Relaxed structures from a DFT study of the gas-phase ligand exchange SiBr4 + AlH(CH3)2 → SiHBr3 + Al(CH3)2Br

They can include metastable forms and fragments. Learned potentials proposed many of the starting structures.

The products' complex (1 Al, 4 Br, 2 C, 7 H and 1 Si atoms, singlet), relaxed in ωB97X-D3(BJ):
15
pbc="F F F"
Br -1.439 0.2 1.231
Si -0.007 -0.705 2.692
Br -0.115 0.533 4.49
Br 0.77 -2.286 -0.475
Br -0.658 -2.727 3.146
Al 0.083 -0.154 -0.994
C 1.4 1.23 -0.63
H 0.944 2.235 -0.617
H 1.918 1.081 0.331
H 2.178 1.233 -1.413
C -1.381 -0.016 -2.265
H -1.011 -0.162 -3.295
H -1.868 0.973 -2.232
H -2.151 -0.784 -2.087
H 1.336 -0.651 2.117

An intermediate (1 Al, 4 Br, 2 C, 7 H and 1 Si atoms, singlet), relaxed in ωB97X-D3(BJ):
15
pbc="F F F"
Br 3.015 -1.365 -0.572
Si 0.917 -2.022 -0.296
Br -0.18 -1.363 1.695
Br -0.354 -2.67 -1.991
Br 1.35 -4.067 0.559
Al -0.305 0.58 0.188
C -2.112 0.71 -0.496
H -2.172 1.402 -1.353
H -2.487 -0.271 -0.829
H -2.801 1.087 0.28
C 0.953 1.917 0.804
H 0.584 2.414 1.717
H 1.932 1.468 1.038
H 1.115 2.701 0.045
H 0.544 -0.522 -0.79
